Relaxed crystal structures

K2Hf2O5 (C2/m), relaxed in r2SCAN:
{"group": "C2/m", "cell": {"a": 12.302, "b": 3.936, "c": 6.781, "beta": 98.17}, "sites": [["K", "4i", 0.3913, 0, 0.1292], ["Hf", "4i", 0.1463, 0, 0.4047], ["O", "2c", 0, 0, 0.5], ["O", "4i", 0.1307, 0, 0.1274], ["O", "4i", 0.3199, 0, 0.5055]]}

Ba2B2O5 (P-1), relaxed in PBEsol:
{"group": "P-1", "cell": {"a": 4.243, "b": 6.506, "c": 10.506, "alpha": 104.06, "beta": 89.19, "gamma": 92.31}, "sites": [["Ba", "2i", 0.7416, 0.2238, 0.4042], ["Ba", "2i", 0.2163, 0.3188, 0.078], ["B", "2i", 0.6651, 0.641, 0.3219], ["B", "2i", 0.3158, 0.87, 0.2046], ["O", "2i", 0.2883, 0.7349, 0.0838], ["O", "2i", 0.2088, 0.0711, 0.2378], ["O", "2i", 0.7145, 0.4693, 0.2212], ["O", "2i", 0.4792, 0.8138, 0.3095], ["O", "2i", 0.7672, 0.6563, 0.4467]]}

Ba2B2O5 (P-1), relaxed in r2SCAN:
{"group": "P-1", "cell": {"a": 4.342, "b": 6.448, "c": 10.41, "alpha": 102.76, "beta": 88.77, "gamma": 93.15}, "sites": [["Ba", "2i", 0.739, 0.2222, 0.4095], ["Ba", "2i", 0.2164, 0.317, 0.0753], ["B", "2i", 0.6657, 0.6422, 0.3178], ["B", "2i", 0.309, 0.8743, 0.2065], ["O", "2i", 0.2871, 0.7492, 0.0837], ["O", "2i", 0.1978, 0.0718, 0.2444], ["O", "2i", 0.715, 0.4765, 0.2158], ["O", "2i", 0.4716, 0.8107, 0.3089], ["O", "2i", 0.7728, 0.6571, 0.4417]]}

Sr2B2O5 (P-1), relaxed in r2SCAN:
{"group": "P-1", "cell": {"a": 3.87, "b": 6.469, "c": 10.506, "alpha": 106.2, "beta": 90.53, "gamma": 91.7}, "sites": [["Sr", "2i", 0.7474, 0.2353, 0.389], ["Sr", "2i", 0.2193, 0.3324, 0.0832], ["B", "2i", 0.6715, 0.6551, 0.3292], ["B", "2i", 0.3286, 0.8753, 0.1959], ["O", "2i", 0.2895, 0.7224, 0.0779], ["O", "2i", 0.2181, 0.0802, 0.2209], ["O", "2i", 0.728, 0.4744, 0.2299], ["O", "2i", 0.5076, 0.8357, 0.3061], ["O", "2i", 0.7513, 0.6695, 0.4577]]}

Eu2B2O5 (P-1), relaxed in r2SCAN:
{"group": "P-1", "cell": {"a": 3.819, "b": 6.466, "c": 10.525, "alpha": 107.09, "beta": 90.49, "gamma": 91.26}, "sites": [["Eu", "2i", 0.7532, 0.2404, 0.3862], ["Eu", "2i", 0.2203, 0.3222, 0.0795], ["B", "2i", 0.6725, 0.6558, 0.3298], ["B", "2i", 0.3328, 0.8723, 0.1967], ["O", "2i", 0.2843, 0.7112, 0.0812], ["O", "2i", 0.2234, 0.0788, 0.2192], ["O", "2i", 0.7292, 0.4719, 0.2296], ["O", "2i", 0.5171, 0.8388, 0.3073], ["O", "2i", 0.7497, 0.6687, 0.4585]]}

K2Th2O5 (Pnna), relaxed in r2SCAN:
{"group": "Pnna", "cell": {"a": 6.378, "b": 11.841, "c": 9.4}, "sites": [["K", "8e", 0.0576, 0.158, 0.0838], ["Th", "8e", 0.0274, 0.0798, 0.6639], ["O", "4c", 0.25, 0, 0.2291], ["O", "4c", 0.25, 0, 0.8306], ["O", "4d", 0.4432, 0.25, 0.25], ["O", "8e", 0.1228, 0.6046, 0.9395]]}

Be2B2O5 (C2/c), relaxed in r2SCAN:
{"group": "C2/c", "cell": {"a": 12.492, "b": 4.452, "c": 7.613, "beta": 126.59}, "sites": [["Be", "8f", 0.2536, 0.1655, 0.1436], ["B", "8f", 0.3895, 0.6704, 0.2145], ["O", "8f", 0.3135, 0.8365, 0.2568], ["O", "8f", 0.349, 0.3892, 0.1286], ["O", "4e", 0, 0.2999, 0.25]]}

Be2B2O5 (Fdd2), relaxed in r2SCAN:
{"group": "Fdd2", "cell": {"a": 12.038, "b": 10.422, "c": 4.63}, "sites": [["Be", "16b", 0.1832, 0.9747, 0.364], ["B", "16b", 0.099, 0.0244, 0.8701], ["O", "16b", 0.1938, 0.0176, 1.0312], ["O", "16b", 0.1057, 0.0672, 0.5912], ["O", "8a", 0, 0, 1.0069]]}

Be2B2O5 (Pbcn), relaxed in r2SCAN:
{"group": "Pbcn", "cell": {"a": 4.424, "b": 7.602, "c": 10.754}, "sites": [["Be", "8d", 0.4078, 0.1382, 0.0035], ["B", "8d", 0.9036, 0.0892, 0.1365], ["O", "8d", 0.0796, 0.196, 0.0608], ["O", "8d", 0.6321, 0.0308, 0.0936], ["O", "4c", 0, 0.0372, 0.25]]}
